Relaxed structures from a DFT study of an O vacancy near the interface of orthorhombic Hf0.5Zr0.5O2(100) on amorphous SiO2

They can include metastable forms and reference structures, such as a clean host or a free molecule. Learned potentials proposed many of the starting structures, and made any amorphous part.

A periodic cell (Hf25O173Si37Zr25, charge +2), relaxed in r2SCAN:
260
Lattice="11.3069 0 0 0.0483 11.343 0 0 0 25.8547" pbc="T T T"
O 6.654 1.057 0.037
O 9.219 1.766 0.123
O 2.9 6.028 0.108
O 4.943 7.655 0.227
O 0.171 6.396 0.273
O 7.253 8.84 0.276
O 2.45 10.89 0.341
O 4.82 4.133 0.368
Zr 2.349 1.767 0.921
Hf 3.559 9.283 1.048
Zr 9.082 3.91 1.083
Hf 1.426 5.013 1.225
Zr 11.313 8.437 1.173
Zr 6.791 10.748 1.213
Hf 10.405 0.516 1.344
Hf 5.847 2.76 1.289
Zr 4.655 5.845 1.277
Hf 8.168 7.423 1.475
O 4.196 1.574 1.746
O 10.982 3.801 1.654
O 6.64 6.133 1.732
O 8.749 10.681 1.711
O 1.857 8.342 1.817
O 0.844 1.046 2.41
O 7.606 3.295 2.425
O 5.33 10.037 2.385
O 2.002 3.321 2.485
O 3.063 5.514 2.533
O 8.887 5.578 2.499
O 9.905 7.887 2.542
O 11.02 10.165 2.612
O 6.439 1.015 2.685
O 4.146 7.848 2.651
O 9.714 1.716 2.915
O 5.236 4.084 2.941
O 0.685 6.171 2.931
O 7.493 8.56 2.992
O 2.982 10.677 2.969
Zr 4.564 0.479 3.593
Zr 0.21 2.807 3.585
Zr 7.035 5.096 3.651
Zr 2.418 7.339 3.674
Zr 9.277 9.671 3.72
Hf 1.223 10.864 3.948
Hf 7.901 1.785 4.013
Hf 3.426 4.037 4.026
Hf 10.277 6.281 4.019
Hf 5.619 8.579 3.973
O 3.502 1.974 4.439
O 10.307 4.218 4.438
O 5.795 6.504 4.404
O 1.226 8.787 4.453
O 8.08 11.081 4.467
O 0.468 1.273 4.978
O 7.263 3.541 5.027
O 9.555 8.072 5.042
O 5.031 10.33 5.016
O 2.761 5.785 5.063
O 1.657 3.532 5.219
O 8.457 5.807 5.186
O 3.924 8.069 5.244
O 10.705 10.37 5.233
O 6.179 1.275 5.308
O 6.936 8.793 5.645
O 9.165 1.997 5.681
O 4.67 4.229 5.691
O 0.187 6.507 5.677
O 2.447 11.073 5.665
Zr 2.283 1.784 6.289
Zr 9.078 4.061 6.302
Zr 4.555 6.329 6.299
Zr 0.051 8.621 6.285
Zr 6.827 10.871 6.294
Hf 10.337 0.623 6.615
Hf 8.1 7.414 6.598
Hf 3.622 9.682 6.622
Hf 5.829 2.855 6.674
Hf 1.341 5.112 6.658
O 10.921 3.965 7.128
O 6.415 6.209 7.068
O 1.906 8.545 7.094
O 8.663 10.818 7.133
O 4.11 1.722 7.168
O 0.804 1.119 7.58
O 9.878 7.941 7.625
O 7.606 3.418 7.695
O 3.122 5.65 7.662
O 5.385 10.226 7.654
O 8.759 5.68 7.829
O 4.257 7.972 7.842
O 11.013 10.214 7.815
O 1.958 3.39 7.946
O 6.501 1.153 7.968
O 0.727 6.255 8.319
O 7.491 8.552 8.293
O 3.033 10.811 8.35
O 9.736 1.754 8.38
O 5.211 3.939 8.407
Zr 6.922 5.21 8.928
Zr 2.485 7.424 8.888
Zr 9.189 9.734 8.899
Zr 4.726 0.637 8.989
Zr 0.149 2.88 8.969
Hf 10.193 6.416 9.191
Hf 1.195 10.827 9.161
Hf 5.679 8.699 9.296
Hf 7.908 1.922 9.366
Hf 3.401 4.019 9.379
O 1.185 8.768 9.63
O 5.677 6.602 9.657
O 10.293 4.355 9.816
O 8.249 11.274 9.93
O 3.494 1.959 9.986
O 0.589 1.219 10.118
O 2.7 5.817 10.247
O 9.59 8.156 10.224
O 5.116 10.456 10.265
O 7.281 3.705 10.411
O 8.395 5.979 10.402
O 10.689 10.384 10.363
O 3.872 8.196 10.516
O 6.163 1.455 10.634
O 1.591 3.537 10.671
O 7.018 8.959 10.908
O 4.645 4.3 11.048
O 11.291 6.547 11.021
O 9.155 2.209 11.126
O 2.237 10.85 11.118
Zr 9.017 4.288 11.518
Zr 4.423 6.405 11.456
Zr 0.123 8.672 11.464
Zr 2.15 1.557 11.562
Hf 10.008 0.425 11.683
Zr 6.722 10.964 11.701
Hf 8.228 7.576 11.846
Hf 1.198 5.266 11.894
O 6.362 6.414 12.141
Hf 5.879 3.06 12.158
O 1.83 8.233 12.268
Hf 3.353 9.521 12.317
O 10.835 3.996 12.548
O 0.253 1.497 12.638
O 8.459 11.123 12.573
O 2.984 5.816 12.847
O 9.873 8.217 12.897
O 10.979 10.346 12.947
O 3.466 1.008 12.988
O 8.759 5.834 13.005
O 5.161 10.407 13.108
O 6.077 1.284 13.156
O 7.432 3.843 13.248
O 4.591 7.78 13.164
O 1.835 3.274 13.38
Si 0.215 2.871 13.483
O 7.265 8.338 13.507
O 4.494 3.446 13.587
Si 6.085 7.281 13.561
Si 4.788 0.519 13.821
O 0.779 5.882 13.799
Si 10.33 9.313 14.041
Si 7.795 5.194 14.175
O 2.686 9.894 14.15
Si 2.262 6.151 14.349
Si 3.144 3.527 14.447
O 6.463 6.069 14.608
O 0.305 8.741 14.824
O 10.827 2.634 14.88
O 2.881 4.923 15.209
O 2.538 7.483 15.192
Si 1.873 8.967 15.185
O 9.213 9.673 15.153
O 4.778 0.684 15.442
O 8.662 5.032 15.523
O 2.918 2.386 15.566
O 0.317 0.332 15.967
Si 10.986 1.782 16.261
Si 4.177 1.857 16.433
O 9.485 7.421 16.43
O 5.177 3.15 16.571
Si 9.407 5.838 16.739
Si 9.241 9.014 16.659
O 1.814 9.62 16.683
O 9.52 1.537 16.902
O 10.828 5.111 17.022
Si 0.571 10.551 17.144
O 0.565 2.72 17.235
O 10.506 9.707 17.412
O 7.578 3.14 17.527
O 7.869 9.267 17.524
Si 6.087 3.659 17.82
O 3.757 1.422 17.947
Si 8.782 2.283 18.142
Si 11.195 3.926 18.081
O 6.132 5.256 18.155
O 8.671 5.662 18.151
O 0.829 0.084 18.477
O 9.892 3.264 18.812
Si 7.366 5.9 19.038
Si 7.205 9.031 19.009
O 5.53 2.897 19.127
O 8.154 1.228 19.189
O 0.91 4.45 19.193
O 5.595 9.214 19.27
Si 4.288 1.915 19.422
O 7.39 7.471 19.381
O 1.512 7.005 19.624
O 0.654 9.422 19.994
O 7.922 10.062 20.045
Si 0.43 11.007 19.972
Si 8.583 0.149 20.314
O 4.816 0.645 20.254
Si 1.365 5.53 20.27
O 10.209 11.324 20.258
O 7.458 5.085 20.431
O 3.205 8.909 20.442
O 3.282 2.688 20.461
Si 1.696 8.342 20.517
Si 4.806 8.924 20.67
O 2.807 5.188 20.896
O 1.228 0.431 21.096
O 5.162 4.213 21.432
O 5.26 7.52 21.361
Si 3.597 3.926 21.493
O 0.32 5.61 21.528
Si 4.802 0.26 21.83
O 8.253 0.747 21.794
Si 6.681 4.591 21.75
O 5.184 10.028 21.806
O 1.202 8.026 22.042
O 7.454 3.283 22.315
O 3.382 0.517 22.513
Si 1.787 0.653 22.575
O 5.859 1.151 22.677
Si 7.377 1.72 22.737
Si 0.562 6.696 22.704
O 6.582 5.795 22.847
Si 5.536 7.033 22.876
O 3.232 3.768 23.075
O 1.353 2.095 23.19
O 4.15 6.693 23.635
O 10.488 6.869 23.556
O 1.288 10.861 23.624
O 1.641 6.243 23.803
O 6.239 8.211 23.767
Si 2.403 2.906 24.16
Si 2.862 6.955 24.598
O 3.26 1.817 24.993
O 9.87 4.648 24.983
Si 7.827 1.919 25.084
Si 10.192 6.472 25.085
O 2.647 8.465 25.14
Si 5.887 8.674 25.247
Si 1.141 10.973 25.208
O 1.723 3.612 25.528
O 8.766 5.572 25.485
O 5.189 10.093 25.614
O 0.528 1.084 25.731
O 7.379 3.381 25.69
O 9.599 7.834 25.831
O 11.23 10.069 25.833

A periodic cell (Hf25O173Si37Zr25, charge +2), relaxed in r2SCAN:
260
Lattice="11.3069 0 0 0.0483 11.343 0 0 0 25.8547" pbc="T T T"
O 5.095 4.452 0.073
O 0.541 6.996 0.131
O 9.766 8.072 0.118
O 8.705 0.749 0.249
O 4.995 7.82 0.242
O 11.281 10.135 0.226
O 7.325 8.974 0.298
O 2.466 11.096 0.265
Zr 9.3 4.33 0.7
Hf 5.374 2.764 0.934
Hf 1.213 5.208 0.933
Zr 2.154 1.869 1.014
Hf 3.616 9.439 1.032
Zr 6.899 10.967 1.045
O 7.566 3.122 1.202
Zr 4.642 5.968 1.234
Hf 8.205 7.455 1.391
Zr 0.042 8.457 1.434
Hf 10.316 0.35 1.492
O 11.005 3.84 1.722
O 6.581 6.247 1.765
O 3.987 1.627 1.874
O 1.984 8.579 1.859
O 8.65 10.49 2.01
O 5.452 10.16 2.309
O 0.821 1.023 2.457
O 6.444 1.171 2.53
O 1.979 3.333 2.525
O 8.818 5.518 2.526
O 3.021 5.58 2.462
O 4.202 7.921 2.631
O 9.811 7.873 2.646
O 5.208 4.115 2.742
O 0.607 6.401 2.753
O 10.942 10.181 2.806
O 9.645 1.737 2.89
O 3.033 10.733 3.024
O 7.457 8.399 3.126
Zr 4.617 0.547 3.589
Zr 0.182 2.843 3.566
Zr 6.94 5.233 3.577
Zr 2.46 7.381 3.614
Zr 9.139 9.588 3.847
Hf 3.406 4.075 3.945
Hf 5.635 8.651 3.944
Hf 7.907 1.689 3.974
Hf 10.223 6.281 4.01
Hf 1.251 10.86 3.995
O 5.74 6.559 4.441
O 3.534 2.013 4.496
O 10.352 4.255 4.46
O 1.228 8.791 4.468
O 7.391 3.528 4.633
O 7.996 11.082 4.557
O 0.445 1.276 4.994
O 2.764 5.797 5.012
O 5.027 10.377 5.03
O 9.552 8.007 5.13
O 1.656 3.553 5.201
O 8.401 5.808 5.188
O 3.898 8.108 5.239
O 6.157 1.324 5.296
O 10.666 10.341 5.319
O 4.741 4.27 5.598
O 0.205 6.509 5.63
O 9.143 1.983 5.672
O 6.946 8.839 5.69
O 2.422 11.087 5.715
Zr 9.05 4.043 6.226
Zr 2.242 1.811 6.272
Zr 4.527 6.363 6.272
Zr 0.042 8.605 6.301
Zr 6.792 10.904 6.34
Hf 10.322 0.615 6.622
Hf 1.312 5.119 6.624
Hf 8.074 7.411 6.616
Hf 3.61 9.69 6.626
Hf 5.712 2.851 6.662
O 10.886 3.975 7.111
O 6.375 6.241 7.08
O 1.897 8.56 7.114
O 4.065 1.733 7.205
O 8.63 10.845 7.185
O 0.776 1.127 7.594
O 7.517 3.434 7.557
O 3.089 5.656 7.63
O 9.856 7.945 7.66
O 5.354 10.225 7.684
O 8.733 5.667 7.825
O 1.932 3.396 7.932
O 4.237 7.975 7.854
O 10.99 10.215 7.854
O 6.456 1.154 7.989
O 0.701 6.271 8.3
O 7.472 8.552 8.33
O 9.697 1.783 8.382
O 5.162 3.957 8.394
O 3.015 10.811 8.382
Zr 6.892 5.21 8.888
Zr 2.462 7.425 8.878
Zr 9.171 9.734 8.913
Zr 4.69 0.624 9.016
Zr 0.125 2.888 8.951
Hf 10.165 6.419 9.18
Hf 1.172 10.833 9.167
Hf 7.884 1.905 9.349
Hf 5.66 8.696 9.311
Hf 3.363 4.026 9.372
O 1.18 8.773 9.648
O 5.662 6.599 9.67
O 10.274 4.363 9.805
O 3.472 1.968 9.997
O 8.234 11.285 9.965
O 0.564 1.225 10.123
O 2.689 5.821 10.244
O 9.571 8.156 10.245
O 5.102 10.453 10.291
O 7.269 3.692 10.354
O 8.365 5.981 10.392
O 10.667 10.388 10.383
O 3.854 8.194 10.547
O 1.56 3.551 10.648
O 6.139 1.452 10.664
O 6.997 8.963 10.936
O 11.286 6.557 11.003
O 9.13 2.214 11.129
O 4.623 4.291 11.05
O 2.222 10.853 11.144
Zr 8.999 4.287 11.484
Zr 4.422 6.402 11.459
Zr 0.105 8.676 11.458
Zr 2.129 1.562 11.551
Hf 9.98 0.435 11.691
Zr 6.703 10.963 11.725
Hf 8.217 7.572 11.845
Hf 1.191 5.286 11.878
Hf 5.862 3.051 12.144
O 6.354 6.404 12.156
O 1.796 8.243 12.312
Hf 3.323 9.51 12.34
O 10.825 4.02 12.521
O 0.236 1.514 12.643
O 8.44 11.137 12.602
O 2.964 5.848 12.847
O 9.874 8.207 12.903
O 3.44 1.044 12.998
O 8.759 5.829 12.988
O 10.964 10.356 12.957
O 5.123 10.413 13.125
O 6.046 1.291 13.194
O 7.427 3.834 13.218
O 4.587 7.769 13.194
O 1.85 3.317 13.318
Si 0.233 2.911 13.442
O 7.262 8.328 13.522
O 4.514 3.482 13.605
Si 6.083 7.27 13.575
Si 4.746 0.524 13.828
O 0.758 5.9 13.795
Si 10.324 9.311 14.033
Si 7.8 5.176 14.147
O 2.671 9.907 14.196
Si 2.235 6.189 14.346
Si 3.138 3.575 14.409
O 6.485 6.056 14.622
O 10.94 2.717 14.883
O 0.28 8.772 14.872
O 9.187 9.633 15.14
O 2.867 4.956 15.195
O 2.495 7.504 15.231
Si 1.847 8.999 15.237
O 4.691 0.665 15.46
O 2.877 2.434 15.526
O 8.696 4.979 15.479
O 0.367 0.348 15.972
Si 11.08 1.823 16.223
Si 4.07 1.839 16.423
O 9.485 7.367 16.483
Si 9.231 8.969 16.627
O 5.138 3.049 16.696
Si 9.407 5.77 16.716
O 9.572 1.585 16.761
O 1.762 9.649 16.753
O 10.835 5.084 17.061
Si 0.508 10.589 17.186
O 0.623 2.73 17.259
O 7.819 9.2 17.438
O 10.444 9.721 17.42
O 7.555 2.93 17.635
O 3.533 1.446 17.92
Si 6.069 3.404 17.965
Si 8.876 2.16 18.086
Si 11.208 3.898 18.113
O 8.605 5.469 18.073
O 6.086 4.977 18.384
O 0.574 0.22 18.514
O 9.915 3.17 18.814
Si 7.188 8.874 18.9
Si 7.382 5.737 19.048
O 8.43 0.945 19.055
O 5.56 2.469 19.218
O 7.382 7.322 19.24
O 5.592 9.059 19.209
O 0.855 4.426 19.281
Si 4.096 1.771 19.413
O 1.474 6.986 19.629
O 1.112 9.582 19.82
O 7.945 9.845 19.971
Si 0.488 11.033 20.04
O 4.257 0.346 20.15
Si 8.731 11.214 20.215
Si 1.306 5.536 20.333
O 3.306 2.689 20.513
O 7.606 5.082 20.52
Si 1.759 8.311 20.511
O 10.261 10.947 20.525
O 3.342 8.59 20.62
Si 4.935 8.73 20.665
O 2.76 5.181 20.939
O 1.169 0.562 21.195
O 5.204 4.311 21.262
O 5.556 7.42 21.385
Si 3.648 3.973 21.481
O 8.07 0.634 21.572
O 0.274 5.684 21.581
Si 4.553 0.008 21.697
O 5.331 9.936 21.701
Si 6.687 4.647 21.759
O 0.983 8.18 21.93
Si 7.012 1.697 21.99
O 5.56 1.197 22.273
O 7.351 3.194 22.253
O 3.28 0.025 22.635
Si 1.758 0.562 22.701
Si 0.487 6.841 22.713
O 6.61 5.699 22.972
Si 5.663 7.033 22.96
O 3.459 3.814 23.092
O 1.764 2.004 23.421
O 4.216 6.817 23.605
O 10.457 7.019 23.6
O 1.722 6.477 23.667
O 1.021 10.902 23.709
O 6.381 8.218 23.81
Si 2.763 2.974 24.286
Si 2.91 7.123 24.557
O 8.845 3.1 24.917
O 2.811 8.642 25.099
Si 10.296 6.668 25.186
O 3.748 2.155 25.289
Si 5.978 8.784 25.254
Si 1.036 11.07 25.308
O 10.853 5.062 25.421
O 6.451 1.472 25.525
O 1.865 3.608 25.547
O 5.34 10.257 25.51
Si 7.938 2.116 25.75
O 8.7 6.054 25.675
O 0.371 1.175 25.815
O 2.939 6.106 25.849

A periodic cell (Hf25O173Si37Zr25, charge +1, net moment 1 μB), relaxed in r2SCAN:
260
Lattice="11.3069 0 0 0.0483 11.343 0 0 0 25.8547" pbc="T T T"
O 5.093 4.465 0.072
O 0.543 7.01 0.13
O 9.766 8.084 0.108
O 8.7 0.754 0.246
O 5.002 7.829 0.243
O 11.287 10.148 0.22
O 7.325 8.987 0.301
O 2.47 11.106 0.271
Zr 9.307 4.327 0.692
Hf 5.376 2.768 0.914
Hf 1.217 5.221 0.915
Zr 2.159 1.877 1.008
Hf 3.623 9.444 1.012
Zr 6.901 10.985 1.024
O 7.554 3.14 1.163
Zr 4.642 5.979 1.222
Hf 8.206 7.464 1.38
Zr 0.043 8.473 1.422
Hf 10.316 0.361 1.478
O 11.014 3.854 1.727
O 6.582 6.259 1.763
O 3.994 1.638 1.878
O 1.983 8.595 1.861
O 8.652 10.503 2.009
O 5.458 10.175 2.315
O 0.819 1.033 2.456
O 6.452 1.184 2.534
O 1.989 3.335 2.532
O 8.816 5.526 2.534
O 3.022 5.59 2.454
O 4.203 7.934 2.629
O 9.812 7.883 2.636
O 5.211 4.128 2.746
O 0.61 6.413 2.757
O 10.943 10.192 2.802
O 9.646 1.752 2.882
O 3.034 10.75 3.036
O 7.461 8.407 3.127
Zr 4.623 0.558 3.582
Zr 0.186 2.853 3.557
Zr 6.938 5.242 3.569
Zr 2.458 7.392 3.603
Zr 9.14 9.598 3.836
Hf 3.411 4.084 3.936
Hf 5.636 8.665 3.935
Hf 7.911 1.695 3.966
Hf 10.223 6.289 4
Hf 1.251 10.871 3.99
O 5.743 6.572 4.441
O 3.542 2.024 4.504
O 10.357 4.265 4.462
O 1.229 8.801 4.47
O 7.399 3.535 4.625
O 8 11.091 4.56
O 0.447 1.284 4.993
O 2.767 5.806 5.007
O 5.029 10.388 5.033
O 9.554 8.015 5.124
O 1.657 3.562 5.202
O 8.401 5.816 5.193
O 3.898 8.119 5.236
O 6.163 1.333 5.299
O 10.664 10.35 5.319
O 4.746 4.282 5.599
O 0.204 6.518 5.631
O 9.147 1.991 5.672
O 6.947 8.848 5.691
O 2.418 11.095 5.72
Zr 9.051 4.05 6.219
Zr 2.243 1.82 6.266
Zr 4.528 6.375 6.264
Zr 0.042 8.613 6.294
Zr 6.793 10.912 6.337
Hf 10.324 0.622 6.618
Hf 1.312 5.127 6.618
Hf 8.076 7.418 6.611
Hf 3.61 9.698 6.621
Hf 5.71 2.859 6.658
O 10.886 3.983 7.112
O 6.375 6.251 7.08
O 1.896 8.568 7.114
O 4.065 1.74 7.208
O 8.63 10.855 7.188
O 0.776 1.135 7.592
O 7.515 3.443 7.551
O 3.088 5.665 7.626
O 9.855 7.952 7.658
O 5.354 10.234 7.684
O 8.732 5.675 7.828
O 1.934 3.403 7.929
O 4.238 7.984 7.851
O 10.989 10.222 7.854
O 6.457 1.161 7.992
O 0.7 6.275 8.301
O 7.473 8.561 8.33
O 9.697 1.792 8.383
O 5.161 3.965 8.392
O 3.015 10.817 8.384
Zr 0.126 2.896 8.948
Zr 6.892 5.216 8.885
Zr 2.461 7.433 8.874
Zr 9.171 9.74 8.911
Zr 4.69 0.631 9.015
Hf 10.165 6.424 9.18
Hf 1.172 10.838 9.166
Hf 7.886 1.91 9.35
Hf 5.66 8.702 9.308
Hf 3.363 4.033 9.368
O 1.174 8.777 9.648
O 5.663 6.607 9.667
O 10.272 4.367 9.807
O 3.473 1.976 9.996
O 8.236 11.29 9.968
O 0.565 1.232 10.117
O 2.688 5.826 10.24
O 9.569 8.161 10.244
O 7.271 3.696 10.349
O 5.1 10.458 10.291
O 8.365 5.985 10.396
O 10.667 10.394 10.386
O 3.852 8.2 10.54
O 1.559 3.557 10.643
O 6.138 1.456 10.665
O 6.995 8.968 10.937
O 4.625 4.299 11.044
O 11.283 6.56 11.005
O 9.126 2.217 11.135
O 2.216 10.857 11.141
Zr 2.126 1.568 11.548
Zr 8.996 4.29 11.49
Zr 4.419 6.408 11.454
Zr 0.101 8.681 11.462
Hf 9.973 0.435 11.697
Zr 6.696 10.967 11.728
Hf 8.213 7.573 11.847
Hf 1.189 5.288 11.879
Hf 5.857 3.053 12.146
O 6.351 6.408 12.152
O 1.795 8.246 12.303
Hf 3.32 9.517 12.337
O 10.824 4.021 12.522
O 0.234 1.516 12.636
O 8.43 11.144 12.607
O 2.963 5.853 12.842
O 9.869 8.205 12.902
O 3.437 1.04 12.988
O 8.752 5.829 12.997
O 10.947 10.355 12.966
O 5.12 10.414 13.124
O 6.035 1.293 13.195
O 7.42 3.837 13.216
O 4.584 7.774 13.187
O 1.846 3.321 13.312
Si 0.23 2.91 13.445
O 7.257 8.33 13.519
O 4.504 3.487 13.591
Si 6.079 7.272 13.573
Si 4.736 0.524 13.833
O 0.76 5.904 13.792
Si 10.318 9.302 14.046
Si 7.793 5.174 14.159
O 2.665 9.91 14.186
Si 2.237 6.194 14.345
Si 3.135 3.575 14.409
O 6.474 6.057 14.617
O 10.938 2.707 14.88
O 0.286 8.758 14.857
O 2.869 4.96 15.19
O 2.503 7.51 15.224
Si 1.847 9.005 15.237
O 9.184 9.602 15.156
O 4.667 0.654 15.459
O 2.869 2.43 15.512
O 8.671 4.965 15.495
O 0.329 0.336 15.978
Si 11.05 1.816 16.23
Si 4.054 1.836 16.43
O 9.475 7.336 16.493
O 9.536 1.615 16.746
O 5.146 3.035 16.651
Si 9.391 5.741 16.746
Si 9.229 8.94 16.652
O 1.764 9.662 16.742
O 10.822 5.049 17.064
Si 0.498 10.584 17.199
O 0.61 2.71 17.261
O 10.464 9.675 17.42
O 7.831 9.181 17.467
O 7.519 2.854 17.721
O 3.477 1.442 17.907
Si 6.04 3.408 17.955
Si 8.865 2.101 18.131
Si 11.187 3.866 18.128
O 8.61 5.429 18.107
O 6.097 4.988 18.343
O 0.547 0.21 18.523
O 9.906 3.133 18.833
Si 7.21 8.856 18.942
O 8.554 0.817 19.043
Si 7.378 5.706 19.084
O 5.412 2.556 19.174
O 5.606 9.033 19.211
O 0.841 4.402 19.288
O 7.408 7.295 19.252
Si 4.026 1.772 19.42
O 1.434 6.966 19.607
O 1.217 9.593 19.785
O 7.959 9.803 20.021
O 4.239 0.351 20.143
Si 0.502 10.998 20.051
Si 1.298 5.519 20.328
Si 8.765 11.171 20.312
O 3.247 2.68 20.547
O 7.576 5.043 20.545
Si 1.774 8.284 20.483
O 3.361 8.474 20.608
O 10.302 10.802 20.552
Si 4.942 8.713 20.668
O 2.757 5.184 20.926
O 1.172 0.554 21.195
O 5.195 4.317 21.296
O 5.597 7.416 21.386
Si 3.645 3.973 21.484
O 8.174 0.606 21.642
Si 7.023 1.773 21.582
O 0.275 5.673 21.587
Si 4.62 0.052 21.7
O 5.288 9.919 21.695
Si 6.703 4.564 21.823
O 0.967 8.181 21.892
O 5.661 1.155 22.255
O 7.326 3.168 22.394
O 3.317 0.066 22.628
Si 1.793 0.561 22.688
Si 0.485 6.85 22.694
O 6.615 5.686 22.994
Si 5.689 7.018 22.951
O 3.42 3.846 23.101
O 1.758 1.995 23.438
O 4.229 6.836 23.6
O 10.46 7.028 23.595
O 1.721 6.508 23.658
O 1.058 10.895 23.704
O 6.399 8.208 23.816
Si 2.756 2.978 24.278
Si 2.922 7.135 24.538
O 8.91 3.094 24.94
O 2.817 8.648 25.103
Si 10.297 6.678 25.177
Si 5.984 8.788 25.243
O 3.743 2.173 25.3
Si 1.047 11.08 25.295
O 10.861 5.074 25.418
O 6.446 1.46 25.545
O 5.334 10.257 25.517
O 1.86 3.614 25.552
Si 7.938 2.119 25.709
O 8.707 6.061 25.68
O 0.377 1.182 25.813
O 2.939 6.119 25.837
